Relaxed crystal structures

FeSc7W12O48 (P1), relaxed in r2SCAN:
{"group": "P1", "cell": {"a": 9.583, "b": 9.676, "c": 13.298, "alpha": 89.93, "beta": 89.96, "gamma": 89.96}, "sites": [["Fe", "1a", 0.249, 0.0328, 0.1167], ["Sc", "1a", 0.75, 0.9668, 0.8822], ["Sc", "1a", 0.2508, 0.5356, 0.3785], ["Sc", "1a", 0.749, 0.464, 0.6196], ["Sc", "1a", 0.2507, 0.9652, 0.617], ["Sc", "1a", 0.7493, 0.0351, 0.3786], ["Sc", "1a", 0.2472, 0.4662, 0.8818], ["Sc", "1a", 0.7493, 0.5341, 0.1205], ["W", "1a", 0.9778, 0.2483, 0.0043], ["W", "1a", 0.0256, 0.7532, 0.0045], ["W", "1a", 0.5246, 0.7492, 0.4986], ["W", "1a", 0.4762, 0.2504, 0.4993], ["W", "1a", 0.3978, 0.3711, 0.1431], ["W", "1a", 0.6039, 0.6183, 0.8564], ["W", "1a", 0.108, 0.8853, 0.3492], ["W", "1a", 0.8961, 0.1191, 0.644], ["W", "1a", 0.1024, 0.6203, 0.6433], ["W", "1a", 0.8947, 0.3815, 0.3547], ["W", "1a", 0.3918, 0.1164, 0.8571], ["W", "1a", 0.5939, 0.8789, 0.1436], ["O", "1a", 0.3224, 0.4199, 0.0271], ["O", "1a", 0.6815, 0.5728, 0.9727], ["O", "1a", 0.1816, 0.9273, 0.4675], ["O", "1a", 0.8209, 0.0775, 0.5262], ["O", "1a", 0.1752, 0.5776, 0.5249], ["O", "1a", 0.8248, 0.4191, 0.4746], ["O", "1a", 0.3166, 0.0712, 0.9744], ["O", "1a", 0.6717, 0.9223, 0.0272], ["O", "1a", 0.1327, 0.878, 0.0643], ["O", "1a", 0.8665, 0.1271, 0.9449], ["O", "1a", 0.3689, 0.3771, 0.4421], ["O", "1a", 0.6298, 0.6224, 0.5576], ["O", "1a", 0.3718, 0.1233, 0.5587], ["O", "1a", 0.6315, 0.8758, 0.4409], ["O", "1a", 0.1297, 0.6263, 0.9442], ["O", "1a", 0.8771, 0.374, 0.0689], ["O", "1a", 0.0897, 0.1634, 0.0911], ["O", "1a", 0.9192, 0.8346, 0.9128], ["O", "1a", 0.4181, 0.6708, 0.4057], ["O", "1a", 0.5838, 0.328, 0.5917], ["O", "1a", 0.4157, 0.8269, 0.5905], ["O", "1a", 0.5834, 0.1728, 0.4064], ["O", "1a", 0.0803, 0.3307, 0.9109], ["O", "1a", 0.9151, 0.6736, 0.0947], ["O", "1a", 0.4111, 0.9081, 0.1368], ["O", "1a", 0.5751, 0.0911, 0.8614], ["O", "1a", 0.0774, 0.4103, 0.3564], ["O", "1a", 0.9196, 0.593, 0.6404], ["O", "1a", 0.079, 0.093, 0.6377], ["O", "1a", 0.9249, 0.912, 0.3546], ["O", "1a", 0.4208, 0.5929, 0.863], ["O", "1a", 0.5807, 0.3989, 0.138], ["O", "1a", 0.3634, 0.1929, 0.1646], ["O", "1a", 0.6384, 0.7948, 0.8304], ["O", "1a", 0.1408, 0.7081, 0.3241], ["O", "1a", 0.8647, 0.2956, 0.6717], ["O", "1a", 0.1329, 0.7977, 0.6678], ["O", "1a", 0.8623, 0.2054, 0.3256], ["O", "1a", 0.359, 0.2935, 0.8313], ["O", "1a", 0.6252, 0.701, 0.1677], ["O", "1a", 0.3243, 0.4749, 0.2395], ["O", "1a", 0.6754, 0.5123, 0.7608], ["O", "1a", 0.1829, 0.9914, 0.2542], ["O", "1a", 0.8225, 0.0136, 0.7396], ["O", "1a", 0.1788, 0.5166, 0.7388], ["O", "1a", 0.8146, 0.4917, 0.2649], ["O", "1a", 0.3191, 0.0121, 0.7608], ["O", "1a", 0.6695, 0.9822, 0.2394]]}

NiSc7W12O48 (P1), relaxed in r2SCAN:
{"group": "P1", "cell": {"a": 9.565, "b": 9.657, "c": 13.266, "alpha": 89.98, "beta": 89.96, "gamma": 89.9}, "sites": [["Ni", "1a", 0.2498, 0.0332, 0.1157], ["Sc", "1a", 0.7496, 0.9674, 0.8828], ["Sc", "1a", 0.2505, 0.5357, 0.3774], ["Sc", "1a", 0.7488, 0.463, 0.6201], ["Sc", "1a", 0.2507, 0.9646, 0.6163], ["Sc", "1a", 0.7497, 0.0349, 0.3779], ["Sc", "1a", 0.2462, 0.4667, 0.8824], ["Sc", "1a", 0.749, 0.5342, 0.1216], ["W", "1a", 0.9791, 0.2475, 0.0065], ["W", "1a", 0.026, 0.7548, 0.0075], ["W", "1a", 0.5246, 0.7484, 0.4981], ["W", "1a", 0.4762, 0.2501, 0.4991], ["W", "1a", 0.3989, 0.3658, 0.1427], ["W", "1a", 0.6041, 0.6179, 0.8574], ["W", "1a", 0.1095, 0.8866, 0.3468], ["W", "1a", 0.8964, 0.1187, 0.6443], ["W", "1a", 0.1016, 0.6208, 0.6431], ["W", "1a", 0.8939, 0.3813, 0.3544], ["W", "1a", 0.3906, 0.1157, 0.8578], ["W", "1a", 0.5885, 0.8783, 0.1434], ["O", "1a", 0.3215, 0.4161, 0.0275], ["O", "1a", 0.685, 0.5716, 0.9727], ["O", "1a", 0.1818, 0.9275, 0.4662], ["O", "1a", 0.821, 0.0778, 0.526], ["O", "1a", 0.1732, 0.5783, 0.5239], ["O", "1a", 0.8272, 0.416, 0.476], ["O", "1a", 0.3159, 0.0706, 0.9754], ["O", "1a", 0.6666, 0.9227, 0.0271], ["O", "1a", 0.1327, 0.8798, 0.0676], ["O", "1a", 0.8655, 0.1277, 0.9472], ["O", "1a", 0.3674, 0.3773, 0.4435], ["O", "1a", 0.6306, 0.6209, 0.5562], ["O", "1a", 0.3734, 0.1212, 0.558], ["O", "1a", 0.6313, 0.8765, 0.4415], ["O", "1a", 0.1305, 0.6277, 0.9468], ["O", "1a", 0.8807, 0.3731, 0.0738], ["O", "1a", 0.0931, 0.1608, 0.0914], ["O", "1a", 0.9189, 0.8358, 0.9157], ["O", "1a", 0.4187, 0.6705, 0.4043], ["O", "1a", 0.5838, 0.327, 0.5922], ["O", "1a", 0.4148, 0.8241, 0.5908], ["O", "1a", 0.5841, 0.1746, 0.4051], ["O", "1a", 0.0787, 0.3316, 0.912], ["O", "1a", 0.9147, 0.6747, 0.0976], ["O", "1a", 0.4049, 0.906, 0.1371], ["O", "1a", 0.5746, 0.0917, 0.8614], ["O", "1a", 0.0766, 0.4115, 0.3539], ["O", "1a", 0.9187, 0.5928, 0.6416], ["O", "1a", 0.0797, 0.0939, 0.6374], ["O", "1a", 0.9255, 0.913, 0.3518], ["O", "1a", 0.4208, 0.5931, 0.8662], ["O", "1a", 0.5819, 0.395, 0.1361], ["O", "1a", 0.366, 0.1866, 0.164], ["O", "1a", 0.639, 0.7945, 0.8307], ["O", "1a", 0.143, 0.709, 0.321], ["O", "1a", 0.8645, 0.295, 0.6735], ["O", "1a", 0.1308, 0.7987, 0.6675], ["O", "1a", 0.862, 0.2053, 0.3236], ["O", "1a", 0.3567, 0.2929, 0.8315], ["O", "1a", 0.6208, 0.6998, 0.1665], ["O", "1a", 0.3261, 0.4691, 0.24], ["O", "1a", 0.6729, 0.5113, 0.7608], ["O", "1a", 0.1852, 0.9938, 0.2531], ["O", "1a", 0.8238, 0.0123, 0.7401], ["O", "1a", 0.1797, 0.5179, 0.7389], ["O", "1a", 0.8099, 0.4935, 0.2674], ["O", "1a", 0.3184, 0.0107, 0.7611], ["O", "1a", 0.6643, 0.9812, 0.2397]]}

Sc7CrW12O48 (P1), relaxed in r2SCAN:
{"group": "P1", "cell": {"a": 9.569, "b": 9.662, "c": 13.277, "alpha": 89.92, "beta": 89.9, "gamma": 89.93}, "sites": [["Cr", "1a", 0.2488, 0.0326, 0.115], ["Sc", "1a", 0.7496, 0.9675, 0.8827], ["Sc", "1a", 0.2507, 0.5362, 0.3775], ["Sc", "1a", 0.7491, 0.4637, 0.6198], ["Sc", "1a", 0.2508, 0.9652, 0.6162], ["Sc", "1a", 0.7497, 0.0353, 0.3779], ["Sc", "1a", 0.2462, 0.4672, 0.8821], ["Sc", "1a", 0.7484, 0.5338, 0.1212], ["W", "1a", 0.978, 0.2478, 0.0058], ["W", "1a", 0.026, 0.7545, 0.0067], ["W", "1a", 0.5247, 0.7491, 0.4985], ["W", "1a", 0.4763, 0.2506, 0.4989], ["W", "1a", 0.3981, 0.3681, 0.1425], ["W", "1a", 0.6041, 0.6178, 0.857], ["W", "1a", 0.11, 0.8874, 0.3472], ["W", "1a", 0.8959, 0.1191, 0.6439], ["W", "1a", 0.1019, 0.6207, 0.643], ["W", "1a", 0.8941, 0.3821, 0.3542], ["W", "1a", 0.3895, 0.1152, 0.8582], ["W", "1a", 0.5905, 0.8784, 0.1435], ["O", "1a", 0.3217, 0.4199, 0.0275], ["O", "1a", 0.6837, 0.5711, 0.9725], ["O", "1a", 0.1844, 0.9289, 0.4656], ["O", "1a", 0.8198, 0.0785, 0.5261], ["O", "1a", 0.1731, 0.578, 0.5238], ["O", "1a", 0.8276, 0.4176, 0.4757], ["O", "1a", 0.3147, 0.0691, 0.976], ["O", "1a", 0.6688, 0.9227, 0.0271], ["O", "1a", 0.1349, 0.8776, 0.0669], ["O", "1a", 0.8638, 0.1296, 0.9457], ["O", "1a", 0.3672, 0.3772, 0.443], ["O", "1a", 0.631, 0.6221, 0.5568], ["O", "1a", 0.3736, 0.1223, 0.5589], ["O", "1a", 0.6311, 0.8769, 0.4414], ["O", "1a", 0.1284, 0.6269, 0.945], ["O", "1a", 0.8802, 0.3736, 0.073], ["O", "1a", 0.0908, 0.1593, 0.0904], ["O", "1a", 0.9201, 0.8378, 0.9155], ["O", "1a", 0.4186, 0.6709, 0.4053], ["O", "1a", 0.5842, 0.3281, 0.5912], ["O", "1a", 0.4153, 0.8253, 0.5912], ["O", "1a", 0.5834, 0.1743, 0.4049], ["O", "1a", 0.0794, 0.3311, 0.9119], ["O", "1a", 0.9143, 0.6747, 0.0965], ["O", "1a", 0.4078, 0.9091, 0.1373], ["O", "1a", 0.5731, 0.0901, 0.8614], ["O", "1a", 0.0768, 0.4121, 0.3535], ["O", "1a", 0.919, 0.5931, 0.6419], ["O", "1a", 0.079, 0.0934, 0.6365], ["O", "1a", 0.9264, 0.9136, 0.3539], ["O", "1a", 0.4206, 0.5936, 0.8649], ["O", "1a", 0.5816, 0.3951, 0.1364], ["O", "1a", 0.3621, 0.1895, 0.1625], ["O", "1a", 0.64, 0.7941, 0.8306], ["O", "1a", 0.1427, 0.7098, 0.3221], ["O", "1a", 0.8646, 0.2954, 0.673], ["O", "1a", 0.1317, 0.7985, 0.667], ["O", "1a", 0.8621, 0.206, 0.3242], ["O", "1a", 0.3571, 0.2925, 0.8326], ["O", "1a", 0.6208, 0.6996, 0.1663], ["O", "1a", 0.3265, 0.4718, 0.2399], ["O", "1a", 0.6733, 0.5111, 0.7607], ["O", "1a", 0.1837, 0.9939, 0.2519], ["O", "1a", 0.8231, 0.0129, 0.7399], ["O", "1a", 0.1801, 0.5174, 0.7385], ["O", "1a", 0.8103, 0.4937, 0.2669], ["O", "1a", 0.3167, 0.0118, 0.7613], ["O", "1a", 0.6683, 0.9801, 0.2394]]}

MnSc7W12O48 (P1), relaxed in r2SCAN:
{"group": "P1", "cell": {"a": 9.558, "b": 9.639, "c": 13.345, "alpha": 90.24, "beta": 90.16, "gamma": 89.91}, "sites": [["Mn", "1a", 0.251, 0.0351, 0.117], ["Sc", "1a", 0.7521, 0.9705, 0.8828], ["Sc", "1a", 0.248, 0.5349, 0.3785], ["Sc", "1a", 0.7474, 0.4632, 0.6193], ["Sc", "1a", 0.25, 0.9642, 0.616], ["Sc", "1a", 0.7479, 0.0338, 0.3791], ["Sc", "1a", 0.2493, 0.4698, 0.8824], ["Sc", "1a", 0.7513, 0.5352, 0.121], ["W", "1a", 0.9851, 0.2491, 0.0078], ["W", "1a", 0.0285, 0.7575, 0.0092], ["W", "1a", 0.5227, 0.748, 0.498], ["W", "1a", 0.4752, 0.2494, 0.4979], ["W", "1a", 0.3989, 0.3667, 0.1428], ["W", "1a", 0.6073, 0.6189, 0.8583], ["W", "1a", 0.103, 0.8814, 0.3519], ["W", "1a", 0.8966, 0.1184, 0.6445], ["W", "1a", 0.102, 0.621, 0.6443], ["W", "1a", 0.8917, 0.3804, 0.3546], ["W", "1a", 0.3988, 0.1225, 0.8517], ["W", "1a", 0.5884, 0.8822, 0.1417], ["O", "1a", 0.32, 0.4181, 0.0293], ["O", "1a", 0.6916, 0.5697, 0.9712], ["O", "1a", 0.1735, 0.9196, 0.472], ["O", "1a", 0.8201, 0.0756, 0.5272], ["O", "1a", 0.1742, 0.5783, 0.5258], ["O", "1a", 0.8242, 0.4164, 0.4751], ["O", "1a", 0.3232, 0.0742, 0.9659], ["O", "1a", 0.667, 0.9304, 0.0275], ["O", "1a", 0.1346, 0.8854, 0.0691], ["O", "1a", 0.8736, 0.1273, 0.9488], ["O", "1a", 0.3654, 0.3764, 0.4434], ["O", "1a", 0.6317, 0.6219, 0.5549], ["O", "1a", 0.3727, 0.1177, 0.5531], ["O", "1a", 0.6257, 0.8787, 0.4418], ["O", "1a", 0.1331, 0.6312, 0.9483], ["O", "1a", 0.8837, 0.3731, 0.074], ["O", "1a", 0.1017, 0.1647, 0.0934], ["O", "1a", 0.9203, 0.8367, 0.9182], ["O", "1a", 0.4172, 0.6688, 0.4045], ["O", "1a", 0.5816, 0.3266, 0.5919], ["O", "1a", 0.4129, 0.8213, 0.591], ["O", "1a", 0.5844, 0.1769, 0.4041], ["O", "1a", 0.0818, 0.3341, 0.9137], ["O", "1a", 0.9184, 0.6757, 0.0982], ["O", "1a", 0.4033, 0.9091, 0.1354], ["O", "1a", 0.5836, 0.0989, 0.8581], ["O", "1a", 0.0747, 0.4093, 0.3555], ["O", "1a", 0.9191, 0.5916, 0.6418], ["O", "1a", 0.0802, 0.0963, 0.6374], ["O", "1a", 0.9181, 0.9074, 0.354], ["O", "1a", 0.4239, 0.5964, 0.87], ["O", "1a", 0.5813, 0.3988, 0.1356], ["O", "1a", 0.3684, 0.1852, 0.1622], ["O", "1a", 0.6422, 0.796, 0.8334], ["O", "1a", 0.1397, 0.7044, 0.3219], ["O", "1a", 0.8626, 0.295, 0.6729], ["O", "1a", 0.1303, 0.7991, 0.67], ["O", "1a", 0.8606, 0.2037, 0.3245], ["O", "1a", 0.3618, 0.301, 0.8292], ["O", "1a", 0.6225, 0.7033, 0.1617], ["O", "1a", 0.326, 0.4672, 0.2408], ["O", "1a", 0.6713, 0.514, 0.7593], ["O", "1a", 0.1797, 0.9921, 0.2636], ["O", "1a", 0.8277, 0.012, 0.7411], ["O", "1a", 0.18, 0.5195, 0.7405], ["O", "1a", 0.8097, 0.492, 0.2662], ["O", "1a", 0.3268, 0.0168, 0.7552], ["O", "1a", 0.6637, 0.9819, 0.2394]]}

MnSc7W12O48 (P1), relaxed in PBE0:
{"group": "P1", "cell": {"a": 9.572, "b": 9.658, "c": 13.511, "alpha": 90.38, "beta": 90.2, "gamma": 89.92}, "sites": [["Mn", "1a", 0.2512, 0.0348, 0.1156], ["Sc", "1a", 0.7521, 0.9723, 0.8845], ["Sc", "1a", 0.2487, 0.5322, 0.3803], ["Sc", "1a", 0.7485, 0.4666, 0.6182], ["Sc", "1a", 0.2496, 0.9673, 0.6155], ["Sc", "1a", 0.749, 0.0309, 0.3807], ["Sc", "1a", 0.251, 0.4713, 0.8837], ["Sc", "1a", 0.7519, 0.5342, 0.1196], ["W", "1a", 0.9828, 0.2495, 0.0073], ["W", "1a", 0.0326, 0.7582, 0.0087], ["W", "1a", 0.527, 0.7482, 0.4985], ["W", "1a", 0.4722, 0.2497, 0.4987], ["W", "1a", 0.3944, 0.3737, 0.1425], ["W", "1a", 0.6132, 0.6129, 0.8594], ["W", "1a", 0.1086, 0.8868, 0.3536], ["W", "1a", 0.8908, 0.1127, 0.6444], ["W", "1a", 0.1089, 0.6147, 0.644], ["W", "1a", 0.8875, 0.3865, 0.3555], ["W", "1a", 0.3939, 0.1172, 0.8526], ["W", "1a", 0.5946, 0.8883, 0.1411], ["O", "1a", 0.3187, 0.4301, 0.0313], ["O", "1a", 0.6935, 0.558, 0.9703], ["O", "1a", 0.1784, 0.9331, 0.4704], ["O", "1a", 0.8162, 0.0629, 0.5299], ["O", "1a", 0.1818, 0.5656, 0.5293], ["O", "1a", 0.8182, 0.4312, 0.4719], ["O", "1a", 0.3186, 0.0648, 0.9635], ["O", "1a", 0.673, 0.9418, 0.0304], ["O", "1a", 0.1405, 0.8786, 0.0731], ["O", "1a", 0.8711, 0.1354, 0.943], ["O", "1a", 0.3634, 0.3667, 0.4352], ["O", "1a", 0.6351, 0.6324, 0.564], ["O", "1a", 0.3682, 0.1296, 0.5623], ["O", "1a", 0.6313, 0.8679, 0.4344], ["O", "1a", 0.1361, 0.6379, 0.943], ["O", "1a", 0.8814, 0.3678, 0.0765], ["O", "1a", 0.0963, 0.1565, 0.0882], ["O", "1a", 0.9253, 0.8458, 0.9235], ["O", "1a", 0.4223, 0.6573, 0.4121], ["O", "1a", 0.5777, 0.3392, 0.5855], ["O", "1a", 0.4182, 0.8347, 0.5841], ["O", "1a", 0.5801, 0.1635, 0.4123], ["O", "1a", 0.0813, 0.3408, 0.9195], ["O", "1a", 0.9228, 0.6696, 0.0921], ["O", "1a", 0.411, 0.9177, 0.1354], ["O", "1a", 0.5774, 0.0913, 0.8586], ["O", "1a", 0.0695, 0.4146, 0.3573], ["O", "1a", 0.9271, 0.5853, 0.6412], ["O", "1a", 0.0732, 0.0893, 0.6391], ["O", "1a", 0.9249, 0.9133, 0.3547], ["O", "1a", 0.4306, 0.5896, 0.8678], ["O", "1a", 0.576, 0.4054, 0.1376], ["O", "1a", 0.361, 0.1927, 0.1556], ["O", "1a", 0.6492, 0.7904, 0.8422], ["O", "1a", 0.1458, 0.7088, 0.3315], ["O", "1a", 0.8563, 0.2902, 0.6647], ["O", "1a", 0.1384, 0.7931, 0.663], ["O", "1a", 0.8547, 0.209, 0.3333], ["O", "1a", 0.3577, 0.296, 0.836], ["O", "1a", 0.6291, 0.7094, 0.155], ["O", "1a", 0.3203, 0.4696, 0.2406], ["O", "1a", 0.6799, 0.5146, 0.7597], ["O", "1a", 0.1847, 0.9903, 0.263], ["O", "1a", 0.8213, 0.0135, 0.7425], ["O", "1a", 0.1849, 0.5194, 0.7422], ["O", "1a", 0.8087, 0.491, 0.2635], ["O", "1a", 0.3214, 0.0168, 0.7552], ["O", "1a", 0.6698, 0.9822, 0.24]]}

CoSc7W12O48 (P1), relaxed in r2SCAN:
{"group": "P1", "cell": {"a": 9.529, "b": 9.621, "c": 13.2, "alpha": 89.96, "beta": 89.91, "gamma": 89.85}, "sites": [["Co", "1a", 0.2485, 0.0315, 0.1133], ["Sc", "1a", 0.7486, 0.9688, 0.8843], ["Sc", "1a", 0.2504, 0.5367, 0.3746], ["Sc", "1a", 0.7488, 0.4621, 0.62], ["Sc", "1a", 0.2508, 0.964, 0.6145], ["Sc", "1a", 0.7496, 0.0357, 0.3755], ["Sc", "1a", 0.2436, 0.4681, 0.8829], ["Sc", "1a", 0.747, 0.5336, 0.1227], ["W", "1a", 0.9807, 0.2465, 0.0111], ["W", "1a", 0.026, 0.7579, 0.0107], ["W", "1a", 0.5245, 0.7476, 0.4962], ["W", "1a", 0.4764, 0.2508, 0.4986], ["W", "1a", 0.3999, 0.358, 0.141], ["W", "1a", 0.6035, 0.618, 0.8578], ["W", "1a", 0.1131, 0.8906, 0.3412], ["W", "1a", 0.8961, 0.1191, 0.644], ["W", "1a", 0.1003, 0.6215, 0.6419], ["W", "1a", 0.8922, 0.3824, 0.3528], ["W", "1a", 0.3853, 0.1119, 0.8605], ["W", "1a", 0.5803, 0.8767, 0.1428], ["O", "1a", 0.3213, 0.4147, 0.0275], ["O", "1a", 0.6871, 0.5698, 0.9724], ["O", "1a", 0.1848, 0.9299, 0.4618], ["O", "1a", 0.8204, 0.0797, 0.5249], ["O", "1a", 0.1701, 0.5802, 0.5211], ["O", "1a", 0.8313, 0.4117, 0.4773], ["O", "1a", 0.3083, 0.0632, 0.978], ["O", "1a", 0.6626, 0.9219, 0.0275], ["O", "1a", 0.1318, 0.8844, 0.071], ["O", "1a", 0.8645, 0.1283, 0.9518], ["O", "1a", 0.3658, 0.38, 0.4459], ["O", "1a", 0.6304, 0.6178, 0.5527], ["O", "1a", 0.3748, 0.1195, 0.557], ["O", "1a", 0.6323, 0.8779, 0.4424], ["O", "1a", 0.1302, 0.6298, 0.9492], ["O", "1a", 0.8845, 0.372, 0.0815], ["O", "1a", 0.0995, 0.159, 0.0933], ["O", "1a", 0.9191, 0.8381, 0.9178], ["O", "1a", 0.419, 0.6725, 0.4003], ["O", "1a", 0.5849, 0.3248, 0.5929], ["O", "1a", 0.4135, 0.8205, 0.5903], ["O", "1a", 0.5838, 0.1778, 0.4024], ["O", "1a", 0.0755, 0.3332, 0.9145], ["O", "1a", 0.9131, 0.6767, 0.1002], ["O", "1a", 0.3963, 0.9051, 0.1339], ["O", "1a", 0.5702, 0.0913, 0.8645], ["O", "1a", 0.075, 0.4148, 0.3487], ["O", "1a", 0.9167, 0.5944, 0.6421], ["O", "1a", 0.08, 0.094, 0.6363], ["O", "1a", 0.9283, 0.9166, 0.3471], ["O", "1a", 0.4196, 0.5937, 0.8679], ["O", "1a", 0.5836, 0.3879, 0.1341], ["O", "1a", 0.3665, 0.1769, 0.1576], ["O", "1a", 0.6392, 0.795, 0.8308], ["O", "1a", 0.1459, 0.7123, 0.3154], ["O", "1a", 0.8657, 0.2955, 0.6753], ["O", "1a", 0.1285, 0.8, 0.6664], ["O", "1a", 0.8604, 0.2065, 0.3193], ["O", "1a", 0.3505, 0.2893, 0.8337], ["O", "1a", 0.6118, 0.6969, 0.1646], ["O", "1a", 0.3289, 0.4596, 0.2408], ["O", "1a", 0.6701, 0.5108, 0.7601], ["O", "1a", 0.189, 1.0001, 0.2476], ["O", "1a", 0.823, 0.0126, 0.7406], ["O", "1a", 0.1798, 0.5183, 0.7379], ["O", "1a", 0.8019, 0.4984, 0.271], ["O", "1a", 0.317, 0.0079, 0.7613], ["O", "1a", 0.6575, 0.9779, 0.2402]]}

Sc7W12ReO48 (P1), relaxed in r2SCAN:
{"group": "P1", "cell": {"a": 9.596, "b": 9.694, "c": 13.357, "alpha": 89.97, "beta": 89.73, "gamma": 89.89}, "sites": [["Re", "1a", 0.2496, 0.0322, 0.1156], ["Sc", "1a", 0.7504, 0.9682, 0.8818], ["Sc", "1a", 0.251, 0.5347, 0.3799], ["Sc", "1a", 0.7503, 0.4651, 0.6192], ["Sc", "1a", 0.2515, 0.9665, 0.6172], ["Sc", "1a", 0.7507, 0.0341, 0.3792], ["Sc", "1a", 0.2493, 0.469, 0.881], ["Sc", "1a", 0.7504, 0.5317, 0.1199], ["W", "1a", 0.9761, 0.2493, 0.0005], ["W", "1a", 0.0269, 0.7534, 0.0046], ["W", "1a", 0.5256, 0.7499, 0.5004], ["W", "1a", 0.4764, 0.25, 0.4985], ["W", "1a", 0.3965, 0.3768, 0.1425], ["W", "1a", 0.6065, 0.6166, 0.8568], ["W", "1a", 0.1107, 0.885, 0.3523], ["W", "1a", 0.8945, 0.1183, 0.6433], ["W", "1a", 0.1038, 0.6197, 0.6439], ["W", "1a", 0.8955, 0.3827, 0.3546], ["W", "1a", 0.3901, 0.1167, 0.8573], ["W", "1a", 0.601, 0.8795, 0.1439], ["O", "1a", 0.3207, 0.4292, 0.0287], ["O", "1a", 0.6849, 0.5684, 0.9714], ["O", "1a", 0.1897, 0.9296, 0.4674], ["O", "1a", 0.8163, 0.0769, 0.5275], ["O", "1a", 0.1731, 0.5743, 0.5253], ["O", "1a", 0.829, 0.4234, 0.4747], ["O", "1a", 0.3173, 0.0703, 0.9758], ["O", "1a", 0.6758, 0.9268, 0.0273], ["O", "1a", 0.1407, 0.8715, 0.0665], ["O", "1a", 0.8613, 0.1357, 0.938], ["O", "1a", 0.3654, 0.3722, 0.4407], ["O", "1a", 0.6347, 0.627, 0.5593], ["O", "1a", 0.3757, 0.1239, 0.5618], ["O", "1a", 0.6287, 0.8761, 0.4394], ["O", "1a", 0.1269, 0.6274, 0.94], ["O", "1a", 0.8792, 0.3737, 0.0703], ["O", "1a", 0.0847, 0.154, 0.0837], ["O", "1a", 0.9239, 0.8428, 0.9161], ["O", "1a", 0.4186, 0.667, 0.4108], ["O", "1a", 0.5842, 0.333, 0.5873], ["O", "1a", 0.4177, 0.8283, 0.5926], ["O", "1a", 0.5826, 0.1712, 0.4056], ["O", "1a", 0.0828, 0.3337, 0.9109], ["O", "1a", 0.9154, 0.6729, 0.0933], ["O", "1a", 0.419, 0.9163, 0.1408], ["O", "1a", 0.5725, 0.0867, 0.8603], ["O", "1a", 0.078, 0.4114, 0.353], ["O", "1a", 0.9215, 0.5912, 0.6446], ["O", "1a", 0.0772, 0.092, 0.6342], ["O", "1a", 0.9277, 0.9124, 0.3607], ["O", "1a", 0.4231, 0.5953, 0.865], ["O", "1a", 0.58, 0.3987, 0.1362], ["O", "1a", 0.3555, 0.1983, 0.1619], ["O", "1a", 0.6448, 0.7921, 0.832], ["O", "1a", 0.1411, 0.7074, 0.3277], ["O", "1a", 0.8626, 0.2945, 0.6709], ["O", "1a", 0.134, 0.7975, 0.6656], ["O", "1a", 0.8634, 0.2061, 0.3288], ["O", "1a", 0.3622, 0.2954, 0.8346], ["O", "1a", 0.6266, 0.7001, 0.1649], ["O", "1a", 0.3278, 0.4802, 0.2404], ["O", "1a", 0.6742, 0.5106, 0.76], ["O", "1a", 0.1819, 0.9879, 0.2536], ["O", "1a", 0.8232, 0.0126, 0.7391], ["O", "1a", 0.1841, 0.5181, 0.7383], ["O", "1a", 0.8128, 0.4899, 0.2648], ["O", "1a", 0.3128, 0.0158, 0.7617], ["O", "1a", 0.6815, 0.9798, 0.239]]}
